Relaxed structures from a DFT study of these cases:
- the reaction Hf(NMe2)4 → C8H23HfN4* + H* (by C-H scission; Hf(NMe2)4 = tetrakis(dimethylamido)hafnium) at a full inhibitor layer of pyridine (bound by pyridine → C5H4N* + ½ H2; 4.7 per nm²), less one molecule per cell, on bare Cu(111)
- tetrakis(dimethylamido)hafnium adsorbed on a full inhibitor layer of pyridine (bound by pyridine → C5H4N* + ½ H2; 4.7 per nm²), less one molecule per cell, on bare Cu(111)
- the reaction Hf(NMe2)4 → Hf(NMe2)3* + NMe2* (Hf(NMe2)4 = tetrakis(dimethylamido)hafnium) at a full inhibitor layer of pyridine (bound by pyridine → C5H4N* + ½ H2; 4.7 per nm²), less one molecule per cell, on bare Cu(111)
- the reaction [C5H4N]* + Hf(NMe2)4 → NMe2* + [C5H4N]Hf(NMe2)3* (Hf(NMe2)4 = tetrakis(dimethylamido)hafnium) at a full inhibitor layer of pyridine (bound by pyridine → C5H4N* + ½ H2; 4.7 per nm²), less one molecule per cell, on bare Cu(111)
- the reaction Hf(NMe2)4 → Hf(NMe2)3* + NMe2* (Hf(NMe2)4 = tetrakis(dimethylamido)hafnium) at a full inhibitor layer of pyridine (bound by pyridine → C5H4N* + ½ H2; 4.7 per nm²) on bare Cu(111)
- the reaction Hf(NMe2)4 → C8H23HfN4* + H* (by C-H scission; Hf(NMe2)4 = tetrakis(dimethylamido)hafnium) at a full inhibitor layer of pyridine (bound by pyridine → C5H4N* + ½ H2; 4.7 per nm²) on bare Cu(111)
- tetrakis(dimethylamido)hafnium adsorbed on a full inhibitor layer of pyridine (bound by pyridine → C5H4N* + ½ H2; 4.7 per nm²) on bare Cu(111)
- the reaction [C5H4N]* + Hf(NMe2)4 → NMe2* + [C5H4N]Hf(NMe2)3* (Hf(NMe2)4 = tetrakis(dimethylamido)hafnium) at a full inhibitor layer of pyridine (bound by pyridine → C5H4N* + ½ H2; 4.7 per nm²) on bare Cu(111)

They can include metastable forms and reference structures, such as a clean host or a free molecule. Learned potentials proposed many of the starting structures, and made any amorphous part.

A slab (C30Cu108H24N6), relaxed in r2SCAN+rVV10 with the first 54 atoms held:
168
Lattice="13.0813 0 0 -6.5407 11.3288 0 0 0 25" pbc="T T F"
Cu 2.907 0 6
Cu 7.267 0 6
Cu 11.628 0 6
Cu 0.727 1.259 6
Cu 5.087 1.259 6
Cu 9.448 1.259 6
Cu -1.454 2.518 6
Cu 2.907 2.518 6
Cu 7.267 2.518 6
Cu 0.727 3.776 6
Cu 5.087 3.776 6
Cu 9.448 3.776 6
Cu -1.454 5.035 6
Cu 2.907 5.035 6
Cu 7.267 5.035 6
Cu -3.634 6.294 6
Cu 0.727 6.294 6
Cu 5.087 6.294 6
Cu -1.454 7.553 6
Cu 2.907 7.553 6
Cu 7.267 7.553 6
Cu -3.634 8.811 6
Cu 0.727 8.811 6
Cu 5.087 8.811 6
Cu -5.814 10.07 6
Cu -1.453 10.07 6
Cu 2.907 10.07 6
Cu 1.454 0 8.056
Cu 5.814 0 8.056
Cu 10.174 0 8.056
Cu -0.727 1.259 8.056
Cu 3.634 1.259 8.056
Cu 7.994 1.259 8.056
Cu 1.454 2.518 8.056
Cu 5.814 2.518 8.056
Cu 10.174 2.518 8.056
Cu -0.727 3.776 8.056
Cu 3.634 3.776 8.056
Cu 7.994 3.776 8.056
Cu -2.907 5.035 8.056
Cu 1.454 5.035 8.056
Cu 5.814 5.035 8.056
Cu -0.727 6.294 8.056
Cu 3.634 6.294 8.056
Cu 7.994 6.294 8.056
Cu -2.907 7.553 8.056
Cu 1.454 7.553 8.056
Cu 5.814 7.553 8.056
Cu -5.087 8.811 8.056
Cu -0.727 8.811 8.056
Cu 3.634 8.811 8.056
Cu -2.907 10.07 8.056
Cu 1.454 10.07 8.056
Cu 5.814 10.07 8.056
Cu 8.697 7.531 10.046
Cu -0.002 0.017 10.099
Cu 8.715 0.011 10.136
Cu 2.175 1.248 10.053
Cu 6.547 1.244 10.06
Cu 10.904 1.249 10.146
Cu 8.743 2.504 10.102
Cu 6.52 3.777 10.141
Cu 10.9 3.773 10.061
Cu 0.009 5 10.111
Cu 4.358 4.997 10.098
Cu 8.702 5.02 10.144
Cu -2.222 6.284 10.089
Cu 2.174 6.271 10.07
Cu -0.01 7.541 10.062
Cu 4.365 7.551 10.11
Cu -2.18 8.808 10.094
Cu 2.176 8.804 10.063
Cu 6.526 8.791 10.138
Cu -4.398 10.055 10.077
Cu -0.017 10.065 10.113
Cu 4.376 10.064 10.119
Cu -2.162 11.314 10.105
Cu -0.006 2.512 10.173
Cu 4.369 2.485 10.162
Cu 2.182 3.759 10.15
Cu 6.513 6.271 10.16
Cu 7.298 2.48 12.046
Cu -3.626 11.267 12.046
Cu 2.934 2.393 12.148
Cu 9.497 3.798 12.149
Cu -1.469 5.102 12.082
Cu 2.873 5.101 12.135
Cu 0.694 6.334 12.11
Cu -1.451 7.518 12.1
Cu 2.841 7.575 12.079
Cu -3.672 8.816 12.051
Cu 0.726 8.783 12.093
Cu 2.882 10.016 12.092
Cu -5.802 10.1 12.144
Cu 11.685 0.036 12.17
Cu 9.419 1.135 12.217
Cu 5.166 1.185 12.197
Cu 0.794 1.263 12.192
Cu -1.471 2.614 12.181
Cu 5.078 3.655 12.246
Cu 7.235 4.923 12.226
Cu 5.007 6.267 12.17
Cu -3.629 6.367 12.176
Cu 7.304 7.541 12.165
Cu 5.071 8.721 12.206
Cu -1.518 9.921 12.208
Cu 0.708 11.305 12.186
Cu 0.688 3.889 12.254
C 1.862 2.091 13.833
C 10.295 3.029 13.837
C 4.042 5.544 13.811
C 8.214 6.783 13.826
C 6.028 0.323 13.858
C 5.647 10.673 13.923
N 5.528 9.316 14.049
N 9.771 1.781 14.06
N 1.161 3.246 14.086
N 4.549 4.296 14.079
N 7.662 5.552 14.081
N -1.137 10.451 14.08
H 2.875 0.428 14.749
H 3.102 7.273 14.679
H -3.992 8.524 14.728
H 7.019 1.961 14.819
H -2.024 4.794 14.793
C 2.31 1.338 14.934
C 3.526 6.295 14.886
C 8.673 7.54 14.921
C 6.504 1.021 14.981
H -0.561 1.169 15.005
C 10.66 3.796 14.956
C 12.431 0.091 15.084
H 5.633 7.622 15.216
C 5.689 8.704 15.226
C 9.632 1.285 15.288
C 0.893 3.641 15.331
C 4.547 3.804 15.32
C 7.584 5.071 15.32
C -1.281 9.942 15.301
H 9.242 0.275 15.353
H 4.912 2.791 15.434
H 7.162 4.078 15.425
H 0.354 4.577 15.427
H -1.758 8.968 15.359
C 2.022 1.737 16.23
C 10.486 3.3 16.242
C 3.577 5.809 16.183
C 8.571 7.052 16.215
C 6.34 0.513 16.261
C 5.999 10.799 16.318
C 9.966 2.022 16.417
C 1.292 2.903 16.437
C 4.098 4.538 16.407
C 8.018 5.793 16.424
C 5.911 9.413 16.395
C -0.832 10.613 16.432
H 3.203 6.407 17.007
H 2.363 1.143 17.072
H 6.714 1.063 17.119
H 10.752 3.906 17.102
H -4.167 7.648 17.054
H 12.706 0.063 17.212
H 6.022 8.883 17.333
H 9.835 1.59 17.402
H 1.052 3.254 17.433
H 4.131 4.104 17.398
H 7.928 5.366 17.415
H -0.966 10.174 17.413

A slab (C38Cu108H48HfN10, net moment 1 μB), relaxed in r2SCAN+rVV10 with the first 54 atoms held:
205
Lattice="13.0813 0 0 -6.5407 11.3288 0 0 0 30" pbc="T T F"
Cu 2.907 0 6
Cu 7.267 0 6
Cu 11.628 0 6
Cu 0.727 1.259 6
Cu 5.087 1.259 6
Cu 9.448 1.259 6
Cu -1.454 2.518 6
Cu 2.907 2.518 6
Cu 7.267 2.518 6
Cu 0.727 3.776 6
Cu 5.087 3.776 6
Cu 9.448 3.776 6
Cu -1.454 5.035 6
Cu 2.907 5.035 6
Cu 7.267 5.035 6
Cu -3.634 6.294 6
Cu 0.727 6.294 6
Cu 5.087 6.294 6
Cu -1.454 7.553 6
Cu 2.907 7.553 6
Cu 7.267 7.553 6
Cu -3.634 8.811 6
Cu 0.727 8.811 6
Cu 5.087 8.811 6
Cu -5.814 10.07 6
Cu -1.453 10.07 6
Cu 2.907 10.07 6
Cu 1.454 0 8.056
Cu 5.814 0 8.056
Cu 10.174 0 8.056
Cu -0.727 1.259 8.056
Cu 3.634 1.259 8.056
Cu 7.994 1.259 8.056
Cu 1.454 2.518 8.056
Cu 5.814 2.518 8.056
Cu 10.174 2.518 8.056
Cu -0.727 3.776 8.056
Cu 3.634 3.776 8.056
Cu 7.994 3.776 8.056
Cu -2.907 5.035 8.056
Cu 1.454 5.035 8.056
Cu 5.814 5.035 8.056
Cu -0.727 6.294 8.056
Cu 3.634 6.294 8.056
Cu 7.994 6.294 8.056
Cu -2.907 7.553 8.056
Cu 1.454 7.553 8.056
Cu 5.814 7.553 8.056
Cu -5.087 8.811 8.056
Cu -0.727 8.811 8.056
Cu 3.634 8.811 8.056
Cu -2.907 10.07 8.056
Cu 1.454 10.07 8.056
Cu 5.814 10.07 8.056
Cu 8.7 7.531 10.046
Cu 2.18 8.81 10.04
Cu -0.006 0.014 10.098
Cu 2.171 1.246 10.05
Cu 6.548 1.243 10.057
Cu 8.743 2.503 10.101
Cu 6.521 3.775 10.133
Cu 10.9 3.771 10.056
Cu 0.01 4.994 10.11
Cu 4.357 4.997 10.096
Cu 8.702 5.023 10.139
Cu -2.22 6.284 10.086
Cu 2.18 6.283 10.079
Cu 0.002 7.55 10.068
Cu 4.361 7.554 10.122
Cu -2.18 8.813 10.096
Cu 6.526 8.79 10.13
Cu -4.397 10.053 10.075
Cu -0.01 10.061 10.132
Cu 4.365 10.06 10.132
Cu -2.162 11.311 10.101
Cu 8.718 0.005 10.161
Cu 10.901 1.249 10.151
Cu -0.007 2.511 10.174
Cu 4.362 2.481 10.151
Cu 2.181 3.76 10.156
Cu 6.511 6.271 10.156
Cu 7.299 2.48 12.041
Cu -3.623 11.265 12.04
Cu 2.924 2.391 12.149
Cu 9.495 3.802 12.136
Cu -1.467 5.099 12.077
Cu 2.879 5.103 12.143
Cu 0.69 6.309 12.092
Cu -1.447 7.524 12.088
Cu 2.849 7.576 12.109
Cu -3.666 8.815 12.055
Cu 0.735 8.785 12.125
Cu 2.89 10.025 12.141
Cu -5.796 10.094 12.133
Cu 11.678 0.03 12.172
Cu 5.157 1.179 12.181
Cu 9.424 1.156 12.243
Cu 0.783 1.255 12.187
Cu -1.468 2.618 12.18
Cu 5.077 3.638 12.215
Cu 7.234 4.919 12.216
Cu 5.014 6.259 12.172
Cu -3.621 6.37 12.182
Cu 7.313 7.531 12.156
Cu 5.114 8.717 12.203
Cu -1.519 9.925 12.239
Cu 0.699 11.321 12.197
Cu 0.696 3.877 12.282
H 2.169 8.807 13.114
C 1.841 2.047 13.829
C 10.326 3.074 13.827
C 4.094 5.509 13.817
C 8.211 6.766 13.822
C 6.083 0.313 13.86
C 5.592 10.683 13.939
N 4.543 4.232 14.039
N 9.78 1.843 14.09
N 1.153 3.199 14.126
N 7.658 5.535 14.073
N 5.504 9.323 14.062
N -1.198 10.517 14.123
H 2.837 0.337 14.671
H -1.973 4.865 14.718
H 0.798 6.583 14.715
H -0.035 8.125 14.745
H -4.077 8.539 14.732
H 7.12 1.955 14.763
H 3.252 7.246 14.76
C 2.286 1.246 14.896
C 10.694 3.881 14.918
C 3.63 6.243 14.923
C 8.6 7.55 14.923
C 6.534 1.064 14.958
H -0.65 1.183 15.025
C 12.347 0.105 15.103
H 5.621 7.634 15.233
C 5.649 8.716 15.243
C 9.631 1.4 15.338
H 4.825 2.658 15.329
C 4.516 3.692 15.259
C 7.528 5.072 15.315
H 9.227 0.398 15.444
C 0.894 3.54 15.39
H 7.111 4.077 15.417
C 0.263 7.282 15.379
C -1.5 10.15 15.368
H 0.354 4.47 15.535
H -2.089 9.243 15.473
H 1.742 9.477 15.473
H -0.639 6.783 15.745
C 2.011 1.594 16.209
C 10.505 3.439 16.22
C 3.676 5.716 16.205
C 8.428 7.089 16.22
C 6.234 0.685 16.258
C 1.882 8.814 16.326
C 5.893 10.816 16.342
C 9.969 2.175 16.44
C 4.121 4.409 16.375
C 7.893 5.821 16.426
C 5.824 9.429 16.418
C 1.291 2.755 16.465
N 1.114 7.691 16.47
C -1.074 10.872 16.475
H 2.86 8.843 16.817
H 2.35 0.962 17.025
H 6.59 1.276 17.095
H -2.311 4.075 17.059
H 3.344 6.308 17.051
H -4.386 7.716 17.063
H 12.569 0.084 17.239
H 4.139 3.935 17.349
H 9.829 1.787 17.441
H 7.756 5.415 17.421
H 5.914 8.901 17.36
H 1.051 3.062 17.476
H -1.334 10.543 17.473
H -2.44 6.538 17.762
H 2.139 11.162 17.828
H -0.839 5.896 18.128
H 1.313 5.267 18.281
C -1.643 6.53 18.521
Hf 0.833 8.218 18.477
H -3.008 8.872 18.653
N -1.154 7.862 18.812
C 1.934 11.214 18.898
H 7.863 0.783 19.086
H 2.84 4.963 19.1
C 1.854 5.439 19.216
N 1.269 10.013 19.327
H 9.43 0.035 19.427
H -2.042 6.029 19.418
C -2.184 8.705 19.366
N 1.982 6.856 19.484
H -1.778 9.683 19.635
H 1.328 4.903 20.022
H -2.63 8.267 20.273
H 3.867 6.681 20.417
C 2.866 7.1 20.602
C 0.912 10.056 20.733
H 2.983 8.171 20.774
H 0.438 9.114 21.045
H 0.2 10.865 20.953
H 1.79 10.206 21.38
H 2.494 6.644 21.533
